Relaxed point defects in AlP (P63mc)

Each is one defect in a periodic cell, named by the atoms that it adds and removes. Nearby atoms may have rearranged, and its site needn't be the most stable one. Unless it was free, the lattice is the bulk crystal's, which may come from another functional.

Si in place of one P atom (Al24P23Si, charge +2, atomic moments summing to 1.3 μB), loosely relaxed in HSE06:
48
Lattice="7.7358 0 -6.35 -3.8679 6.6994 -6.35 3.8679 6.6994 6.35" pbc="T T T"
Al 1.758 7.703 -9.46
P 3.851 4.454 -7.139
P 1.928 7.8 -7.119
P 5.796 7.821 -7.117
Al 5.774 5.569 -6.367
Al 5.813 12.262 -6.358
Al 1.923 5.554 -6.344
Al 3.858 8.932 -6.341
Si 7.723 2.207 -3.992
P 3.855 2.251 -3.983
P -1.94 5.568 -3.973
P 1.941 5.592 -3.968
P 5.787 5.588 -3.994
P 3.871 8.939 -3.977
P 7.736 8.926 -3.964
P 0.035 8.965 -3.986
P 5.81 12.248 -3.986
Al 0.022 4.458 -3.197
Al 3.861 4.474 -3.166
Al 1.952 7.812 -3.167
Al 5.801 7.829 -3.168
Al 7.737 11.145 -3.158
Al 0.03 11.172 -3.151
Al 3.855 11.153 -3.16
Al 7.756 4.675 -3.116
Al -1.751 7.733 -3.103
P 1.961 1.095 -0.792
P -0.004 4.503 -0.801
P 3.864 4.467 -0.8
P 7.725 4.464 -0.783
P 1.926 7.818 -0.8
P 5.784 7.803 -0.802
P 9.623 7.793 -0.799
P 0.001 11.156 -0.784
P 3.862 11.155 -0.793
Al -0.01 2.233 -0.236
Al 3.868 2.253 -0.01
Al 1.949 5.594 -0.022
Al 5.781 5.584 0
Al 0.016 8.935 0.01
Al 3.861 8.924 -0.008
Al 7.701 8.926 -0.012
Al 1.935 12.26 -0.006
P 1.989 5.586 2.358
P 5.814 5.58 2.372
P 3.881 8.929 2.373
Al 1.941 7.824 3.155
Al 5.793 7.8 3.167

Si in place of one P atom (Al24P23Si, charge +1, atomic moments summing to 0.8 μB), relaxed in HSE06:
48
Lattice="7.7358 0 -6.35 -3.8679 6.6994 -6.35 3.8679 6.6994 6.35" pbc="T T T"
Al 1.813 7.758 -9.468
P 5.788 7.811 -7.172
P 3.861 4.458 -7.143
P 1.937 7.803 -7.119
Al 5.787 5.574 -6.355
Al 3.87 8.948 -6.358
Al 1.925 5.555 -6.345
Al 5.803 12.28 -6.349
P 3.87 2.268 -3.983
Si 7.755 2.303 -3.964
P -1.909 5.522 -3.98
P 1.929 5.59 -3.965
P 5.774 5.642 -3.981
P 7.731 8.929 -3.976
P 0.026 8.955 -3.986
P 3.865 8.958 -3.986
P 5.82 12.278 -3.975
Al 0.027 4.43 -3.17
Al 3.868 4.499 -3.171
Al -1.822 7.718 -3.199
Al 1.95 7.819 -3.173
Al 5.786 7.85 -3.169
Al 3.861 11.171 -3.177
Al 7.744 11.152 -3.168
Al 7.684 4.581 -3.109
P 1.987 1.073 -0.824
P -0.004 4.448 -0.77
P 3.859 4.472 -0.797
P 7.721 4.49 -0.754
P 1.927 7.808 -0.799
P 5.793 7.808 -0.796
P 9.646 7.803 -0.807
P 3.868 11.147 -0.805
P -0.01 11.156 -0.786
Al 0.038 2.161 -0.14
Al 3.873 2.248 -0.011
Al 1.93 5.58 0.003
Al 5.782 5.587 0.014
Al -0.003 8.925 -0.011
Al 3.866 8.921 -0.007
Al 7.722 8.929 -0.012
Al 1.941 12.246 -0.011
P 1.932 5.585 2.381
P 5.796 5.575 2.384
P 3.89 8.911 2.374
Al 3.856 4.475 3.192
Al 1.937 7.818 3.154
Al 5.815 7.796 3.154

Si in place of one P atom (Al24P23Si, atomic moments summing to 0.4 μB), relaxed in HSE06:
48
Lattice="7.7358 0 -6.35 -3.8679 6.6994 -6.35 3.8679 6.6994 6.35" pbc="T T T"
Al 3.898 4.474 -9.525
Al 1.863 7.797 -9.47
P 3.87 4.464 -7.148
P 1.923 7.814 -7.113
P 5.817 7.788 -7.109
Al 1.932 5.564 -6.354
Al 3.882 8.932 -6.361
Al 5.811 5.56 -6.334
P 3.881 2.252 -3.995
Si 7.815 2.262 -4.013
P -1.901 5.551 -3.992
P 1.948 5.591 -3.978
P 5.784 5.623 -3.961
P 0.006 8.929 -3.964
P 7.741 8.947 -3.973
P 3.871 8.957 -3.981
P 5.831 12.301 -3.974
Al 0.018 4.452 -3.204
Al 3.874 4.482 -3.172
Al 1.944 7.823 -3.179
Al 5.799 7.843 -3.181
Al 3.873 11.179 -3.183
Al 7.681 4.508 -3.12
Al -1.904 7.751 -3.131
P 1.938 1.099 -0.834
P -0.011 4.461 -0.837
P 3.857 4.456 -0.794
P 7.725 4.48 -0.755
P 1.929 7.8 -0.8
P 5.794 7.81 -0.802
P 9.647 7.798 -0.843
P -0.009 11.155 -0.797
P 3.864 11.155 -0.807
Al -0.018 2.212 -0.073
Al 3.84 2.228 0.009
Al 1.912 5.559 -0.011
Al 5.784 5.581 0.007
Al 9.67 5.588 -0.005
Al 0.003 8.923 0.004
Al 3.862 8.921 -0.011
Al 7.734 8.925 -0.028
Al 1.929 12.276 -0.017
P 1.92 5.563 2.368
P 5.799 5.58 2.379
P 3.885 8.915 2.365
Al 1.931 7.802 3.142
Al 3.856 4.461 3.177
Al 5.816 7.806 3.154

Si in place of one P atom (Al24P23Si, charge +3), relaxed in HSE06:
48
Lattice="7.7358 0 -6.35 -3.8679 6.6994 -6.35 3.8679 6.6994 6.35" pbc="T T T"
Al 3.861 4.438 -9.459
Al 1.51 7.579 -9.359
Al 5.888 7.685 -9.249
P 3.844 4.455 -7.108
P 1.943 7.808 -7.108
P 5.789 7.801 -6.967
Al 1.901 5.548 -6.356
Al 5.775 5.526 -6.313
Al 7.739 8.938 -6.278
Al 3.849 8.952 -6.312
Al 5.827 12.326 -6.304
P -0.201 9.005 -4.065
P 3.838 2.261 -4.019
P -2.029 5.637 -3.999
P 1.873 5.552 -3.993
P 3.773 8.913 -3.954
P 5.788 5.517 -3.947
P 7.684 8.899 -3.911
P 5.794 12.219 -3.943
Al -0.088 4.449 -3.276
Al 3.818 4.469 -3.155
Al 5.729 7.782 -3.156
Al 1.889 7.734 -3.138
Al 9.618 7.86 -3.056
Al 3.813 11.13 -3.145
Al 0.022 11.197 -3.112
Al 7.664 4.629 -2.898
P 1.984 1.044 -0.922
P -0.059 4.545 -0.927
P 3.828 4.468 -0.799
P 1.896 7.847 -0.798
P 5.787 7.804 -0.796
P -0.042 11.144 -0.764
P 3.829 11.16 -0.784
P 9.767 7.869 -0.683
P 7.72 4.514 -0.626
Al 0.214 2.36 -0.199
Al 3.83 2.227 -0.112
Al 1.877 5.593 -0.136
Al 5.725 5.6 0.017
Al 3.855 8.927 -0.031
Al 7.735 8.913 -0.038
Al 1.895 12.273 -0.027
Si 1.363 3.037 1.994
P 1.886 5.405 2.27
P 3.799 8.872 2.345
P 5.774 5.562 2.371
Al 5.764 7.802 3.089
